Relaxed structures from a DFT study of the reaction Ge-H* + HfCl4 → Ge-Cl* + HfHCl3 (ligand's swap with surface hydrogen) on Ge(100)-(2×1), with one H on each dimer atom

They can include metastable forms and reference structures, such as a clean host or a free molecule. Learned potentials proposed many of the starting structures, and made any amorphous part.

A slab (4 Cl, 56 Ge, 24 H and 1 Hf atoms), relaxed in r2SCAN+rVV10 with the first 32 atoms held:
85
Lattice="11.3135 0 0 0 11.3135 0 0 0 27.5" pbc="T T F"
H 3.677 0.849 6.007
H 9.331 0.846 6
H 4.808 1.98 6.007
H 10.467 1.982 6
H 0.846 3.674 6
H 6.505 3.677 6.007
H 1.982 4.811 6
H 7.637 4.808 6.007
H 3.674 6.503 6
H 9.334 6.505 6.007
H 4.811 7.639 6
H 10.465 7.637 6.007
H 0.849 9.334 6.007
H 6.503 9.331 6
H 1.98 10.465 6.007
H 7.639 10.467 6
Ge 2.828 0 6.937
Ge 8.485 0 6.937
Ge 0 2.828 6.937
Ge 5.657 2.828 6.937
Ge 2.828 5.657 6.937
Ge 8.485 5.657 6.937
Ge 0 8.485 6.937
Ge 5.657 8.485 6.937
Ge 1.414 1.414 8.352
Ge 7.071 1.414 8.352
Ge 4.243 4.243 8.352
Ge 9.899 4.243 8.352
Ge 1.414 7.071 8.352
Ge 7.071 7.071 8.352
Ge 4.243 9.899 8.352
Ge 9.899 9.899 8.352
Ge 11.29 0.023 9.758
Ge 2.808 2.849 9.758
Ge 8.506 2.807 9.756
Ge 0.022 5.634 9.757
Ge 5.634 5.68 9.759
Ge 2.85 8.464 9.756
Ge 8.462 8.508 9.758
Ge 5.681 11.29 9.757
Ge 4.245 1.412 11.082
Ge 7.07 4.241 11.082
Ge 9.899 7.072 11.082
Ge 1.416 9.901 11.082
Ge 9.895 1.414 11.253
Ge 1.415 4.242 11.252
Ge 4.242 7.076 11.253
Ge 7.072 9.898 11.257
Ge 5.66 2.823 12.444
Ge 8.485 5.656 12.443
Ge 0.001 8.486 12.442
Ge 2.834 11.31 12.444
Ge 8.479 0.005 12.718
Ge 11.312 2.827 12.708
Ge 2.83 5.659 12.708
Ge 5.652 8.492 12.718
Ge 1.495 1.332 13.989
Ge 6.986 1.496 14.016
Ge 4.325 4.162 13.99
Ge 9.814 4.319 13.997
Ge 7.132 6.975 14.001
Ge 1.338 7.156 13.997
Ge 9.997 9.839 14
Ge 4.161 9.985 14.016
Ge 3.343 2.314 15.25
Ge 9.035 7.937 15.194
Ge 5.104 0.553 15.264
Ge 7.957 3.359 15.265
Ge 6.186 5.105 15.264
Ge 10.8 6.171 15.259
Ge 2.298 9.014 15.264
Ge 0.552 10.785 15.263
H 5.447 0.209 16.724
H 2.966 2.691 16.691
H 8.335 3.012 16.711
H 5.805 5.449 16.71
H 11.149 5.822 16.714
H 8.658 8.313 16.674
H 2.645 8.635 16.711
H 0.206 11.166 16.708
Cl 5.732 8.423 17.096
Cl 8.547 11.24 17.094
Hf 7.429 9.543 18.225
Cl 8.803 8.17 19.478
Cl 6.262 10.71 19.835

A slab (4 Cl, 56 Ge, 24 H and 1 Hf atoms), relaxed in r2SCAN+rVV10 with the first 32 atoms held:
85
Lattice="11.3135 0 0 0 11.3135 0 0 0 27.5" pbc="T T F"
H 3.677 0.849 6.007
H 9.331 0.846 6
H 4.808 1.98 6.007
H 10.467 1.982 6
H 0.846 3.674 6
H 6.505 3.677 6.007
H 1.982 4.811 6
H 7.637 4.808 6.007
H 3.674 6.503 6
H 9.334 6.505 6.007
H 4.811 7.639 6
H 10.465 7.637 6.007
H 0.849 9.334 6.007
H 6.503 9.331 6
H 1.98 10.465 6.007
H 7.639 10.467 6
Ge 2.828 0 6.937
Ge 8.485 0 6.937
Ge 0 2.828 6.937
Ge 5.657 2.828 6.937
Ge 2.828 5.657 6.937
Ge 8.485 5.657 6.937
Ge 0 8.485 6.937
Ge 5.657 8.485 6.937
Ge 1.414 1.414 8.352
Ge 7.071 1.414 8.352
Ge 4.243 4.243 8.352
Ge 9.899 4.243 8.352
Ge 1.414 7.071 8.352
Ge 7.071 7.071 8.352
Ge 4.243 9.899 8.352
Ge 9.899 9.899 8.352
Ge 11.291 0.021 9.757
Ge 8.508 2.806 9.757
Ge 2.805 2.851 9.758
Ge 0.02 5.637 9.759
Ge 5.635 5.679 9.757
Ge 2.851 8.463 9.757
Ge 8.464 8.507 9.76
Ge 5.681 11.29 9.757
Ge 4.244 1.412 11.078
Ge 7.07 4.241 11.082
Ge 9.898 7.072 11.091
Ge 1.416 9.9 11.082
Ge 9.898 1.412 11.252
Ge 1.411 4.246 11.254
Ge 4.244 7.072 11.253
Ge 7.072 9.898 11.257
Ge 2.833 -0.001 12.44
Ge 5.658 2.824 12.44
Ge 8.483 5.652 12.451
Ge 0.005 8.487 12.451
Ge 8.48 0.005 12.718
Ge 11.311 2.826 12.71
Ge 2.831 5.659 12.71
Ge 5.652 8.49 12.718
Ge 1.5 1.333 13.989
Ge 6.984 1.5 14.009
Ge 4.324 4.156 13.989
Ge 9.81 4.312 14.006
Ge 7.131 6.973 14.008
Ge 1.345 7.16 14.008
Ge 9.997 9.839 14.008
Ge 4.157 9.987 14.009
Ge 9.05 7.92 15.199
Ge 5.119 0.538 15.267
Ge 3.355 2.302 15.253
Ge 7.947 3.356 15.278
Ge 6.17 5.112 15.273
Ge 10.814 6.156 15.257
Ge 2.301 9.024 15.279
Ge 0.544 10.8 15.273
H 5.488 0.168 16.711
H 2.971 2.686 16.692
H 8.326 2.965 16.714
H 5.746 5.493 16.697
H 11.173 5.794 16.704
H 8.652 8.32 16.662
H 2.691 8.644 16.715
H 0.162 11.228 16.695
Cl 8.31 5.91 18.341
Cl 11.083 8.652 18.329
Cl 7.291 9.72 18.577
Hf 8.905 8.084 18.907
Cl 9.021 7.972 21.206

A slab (4 Cl, 56 Ge, 24 H and 1 Hf atoms), relaxed in r2SCAN+rVV10 with the first 32 atoms held:
85
Lattice="11.3135 0 0 0 11.3135 0 0 0 27.5" pbc="T T F"
H 3.677 0.849 6.007
H 9.331 0.846 6
H 4.808 1.98 6.007
H 10.467 1.982 6
H 0.846 3.674 6
H 6.505 3.677 6.007
H 1.982 4.811 6
H 7.637 4.808 6.007
H 3.674 6.503 6
H 9.334 6.505 6.007
H 4.811 7.639 6
H 10.465 7.637 6.007
H 0.849 9.334 6.007
H 6.503 9.331 6
H 1.98 10.465 6.007
H 7.639 10.467 6
Ge 2.828 0 6.937
Ge 8.485 0 6.937
Ge 0 2.828 6.937
Ge 5.657 2.828 6.937
Ge 2.828 5.657 6.937
Ge 8.485 5.657 6.937
Ge 0 8.485 6.937
Ge 5.657 8.485 6.937
Ge 1.414 1.414 8.352
Ge 7.071 1.414 8.352
Ge 4.243 4.243 8.352
Ge 9.899 4.243 8.352
Ge 1.414 7.071 8.352
Ge 7.071 7.071 8.352
Ge 4.243 9.899 8.352
Ge 9.899 9.899 8.352
Ge 11.29 0.023 9.759
Ge 2.808 2.849 9.758
Ge 8.506 2.807 9.756
Ge 0.022 5.634 9.758
Ge 5.634 5.68 9.759
Ge 2.85 8.464 9.756
Ge 8.463 8.508 9.758
Ge 5.681 11.29 9.758
Ge 4.245 1.412 11.082
Ge 7.07 4.24 11.082
Ge 9.898 7.072 11.083
Ge 1.416 9.901 11.082
Ge 9.894 1.415 11.253
Ge 1.415 4.242 11.252
Ge 4.242 7.076 11.253
Ge 7.072 9.898 11.257
Ge 5.66 2.823 12.444
Ge 8.484 5.656 12.443
Ge 0.001 8.486 12.443
Ge 2.834 11.31 12.445
Ge 8.478 0.005 12.719
Ge 11.312 2.827 12.708
Ge 2.83 5.658 12.708
Ge 5.652 8.492 12.718
Ge 1.496 1.332 13.99
Ge 6.985 1.496 14.017
Ge 4.325 4.161 13.99
Ge 9.814 4.319 13.998
Ge 7.13 6.974 14
Ge 1.338 7.156 13.998
Ge 9.997 9.84 14
Ge 4.161 9.985 14.016
Ge 9.034 7.936 15.189
Ge 5.104 0.553 15.266
Ge 3.343 2.313 15.25
Ge 7.957 3.358 15.265
Ge 6.186 5.105 15.265
Ge 10.8 6.171 15.259
Ge 2.299 9.013 15.265
Ge 0.552 10.784 15.265
H 5.446 0.209 16.725
H 2.964 2.693 16.69
H 8.336 3.01 16.712
H 5.804 5.451 16.709
H 11.145 5.825 16.716
H 8.658 8.312 16.669
H 2.649 8.633 16.711
H 0.206 11.165 16.71
Cl 5.744 8.421 17.12
Cl 8.549 11.23 17.106
Hf 7.471 9.507 18.237
Cl 8.871 8.118 19.446
Cl 6.336 10.649 19.887

A slab (4 Cl, 56 Ge, 24 H and 1 Hf atoms), relaxed in r2SCAN+rVV10 with the first 32 atoms held:
85
Lattice="11.3135 0 0 0 11.3135 0 0 0 27.5" pbc="T T F"
H 3.677 0.848 6.007
H 9.331 0.846 6
H 4.808 1.98 6.007
H 10.467 1.982 6
H 0.846 3.674 6
H 6.505 3.677 6.007
H 1.982 4.811 6
H 7.637 4.808 6.007
H 3.674 6.503 6
H 9.334 6.505 6.007
H 4.811 7.639 6
H 10.465 7.637 6.007
H 0.848 9.334 6.007
H 6.503 9.331 6
H 1.98 10.465 6.007
H 7.639 10.467 6
Ge 2.828 0 6.937
Ge 8.485 0 6.937
Ge 0 2.828 6.937
Ge 5.657 2.828 6.937
Ge 2.828 5.657 6.937
Ge 8.485 5.657 6.937
Ge 0 8.485 6.937
Ge 5.657 8.485 6.937
Ge 1.414 1.414 8.352
Ge 7.071 1.414 8.352
Ge 4.243 4.243 8.352
Ge 9.899 4.243 8.352
Ge 1.414 7.071 8.352
Ge 7.071 7.071 8.352
Ge 4.243 9.899 8.352
Ge 9.899 9.899 8.352
Ge 11.29 0.022 9.759
Ge 2.808 2.849 9.758
Ge 8.506 2.807 9.756
Ge 0.022 5.635 9.758
Ge 5.634 5.68 9.759
Ge 2.85 8.464 9.756
Ge 8.463 8.508 9.758
Ge 5.681 11.29 9.758
Ge 4.245 1.412 11.082
Ge 7.07 4.24 11.083
Ge 9.898 7.072 11.083
Ge 1.416 9.9 11.083
Ge 9.894 1.414 11.253
Ge 1.415 4.242 11.252
Ge 4.242 7.076 11.253
Ge 7.072 9.898 11.257
Ge 5.66 2.823 12.445
Ge 8.484 5.656 12.444
Ge 0.001 8.486 12.444
Ge 2.834 11.31 12.445
Ge 8.479 0.005 12.719
Ge 11.312 2.827 12.708
Ge 2.83 5.658 12.708
Ge 5.652 8.492 12.719
Ge 1.495 1.332 13.991
Ge 6.985 1.496 14.017
Ge 4.325 4.161 13.991
Ge 9.814 4.319 13.999
Ge 7.13 6.974 14.001
Ge 1.338 7.156 13.998
Ge 9.997 9.839 14.001
Ge 4.161 9.985 14.016
Ge 9.035 7.935 15.191
Ge 5.104 0.553 15.265
Ge 3.343 2.313 15.251
Ge 7.956 3.359 15.265
Ge 6.185 5.105 15.266
Ge 10.8 6.171 15.259
Ge 2.299 9.013 15.265
Ge 0.552 10.784 15.265
H 5.447 0.209 16.725
H 2.964 2.692 16.692
H 8.337 3.009 16.711
H 5.804 5.451 16.71
H 11.147 5.825 16.716
H 8.658 8.311 16.67
H 2.649 8.634 16.711
H 0.206 11.165 16.709
Cl 5.737 8.423 17.107
Cl 8.548 11.232 17.11
Hf 7.449 9.52 18.236
Cl 8.835 8.131 19.46
Cl 6.301 10.669 19.872

A slab (1 Cl, 56 Ge and 23 H atoms), relaxed in r2SCAN+rVV10 with the first 32 atoms held:
80
Lattice="11.3135 0 0 0 11.3135 0 0 0 27.5" pbc="T T F"
H 3.677 0.848 6.007
H 9.331 0.846 6
H 4.808 1.98 6.007
H 10.467 1.982 6
H 0.846 3.674 6
H 6.505 3.677 6.007
H 1.982 4.811 6
H 7.637 4.808 6.007
H 3.674 6.503 6
H 9.334 6.505 6.007
H 4.811 7.639 6
H 10.465 7.637 6.007
H 0.848 9.334 6.007
H 6.503 9.331 6
H 1.98 10.465 6.007
H 7.639 10.467 6
Ge 2.828 0 6.937
Ge 8.485 0 6.937
Ge 0 2.828 6.937
Ge 5.657 2.828 6.937
Ge 2.828 5.657 6.937
Ge 8.485 5.657 6.937
Ge 0 8.485 6.937
Ge 5.657 8.485 6.937
Ge 1.414 1.414 8.352
Ge 7.071 1.414 8.352
Ge 4.243 4.243 8.352
Ge 9.899 4.243 8.352
Ge 1.414 7.071 8.352
Ge 7.071 7.071 8.352
Ge 4.243 9.899 8.352
Ge 9.899 9.899 8.352
Ge 11.291 0.021 9.758
Ge 8.507 2.808 9.756
Ge 2.807 2.85 9.759
Ge 0.024 5.633 9.759
Ge 5.635 5.679 9.758
Ge 2.849 8.463 9.756
Ge 8.463 8.507 9.759
Ge 5.678 11.292 9.758
Ge 4.242 1.414 11.085
Ge 7.07 4.241 11.084
Ge 9.9 7.07 11.083
Ge 1.415 9.9 11.084
Ge 9.9 1.417 11.25
Ge 1.415 4.241 11.257
Ge 4.239 7.07 11.25
Ge 7.071 9.9 11.254
Ge 5.657 2.828 12.447
Ge 8.489 5.654 12.446
Ge 0.002 8.481 12.446
Ge 2.829 11.312 12.447
Ge 8.481 0.01 12.709
Ge 0.002 2.823 12.715
Ge 2.833 5.655 12.715
Ge 5.647 8.489 12.709
Ge 1.5 1.329 14.006
Ge 6.986 1.498 14.007
Ge 4.327 4.157 14.006
Ge 9.817 4.316 14.006
Ge 7.126 6.975 13.992
Ge 1.34 7.153 14.006
Ge 9.994 9.845 13.993
Ge 4.159 9.984 14.008
Ge 9.029 7.941 15.195
Ge 5.128 0.528 15.269
Ge 3.363 2.294 15.264
Ge 7.954 3.358 15.27
Ge 6.186 5.119 15.274
Ge 10.8 6.17 15.262
Ge 2.299 9.016 15.27
Ge 0.538 10.784 15.274
H 5.507 0.15 16.709
H 2.982 2.674 16.705
H 8.334 2.979 16.71
H 5.807 5.509 16.71
H 11.139 5.832 16.721
H 2.678 8.635 16.71
H 0.148 11.163 16.711
Cl 8.476 8.491 17.243

A molecule (3 Cl, 1 H and 1 Hf atoms), relaxed in r2SCAN+rVV10:
5
pbc="F F F"
H -0.272 -0.09 -1.783
Hf 0.001 0 0
Cl 0.396 -2.167 0.659
Cl 1.821 1.38 0.268
Cl -1.945 0.877 0.855
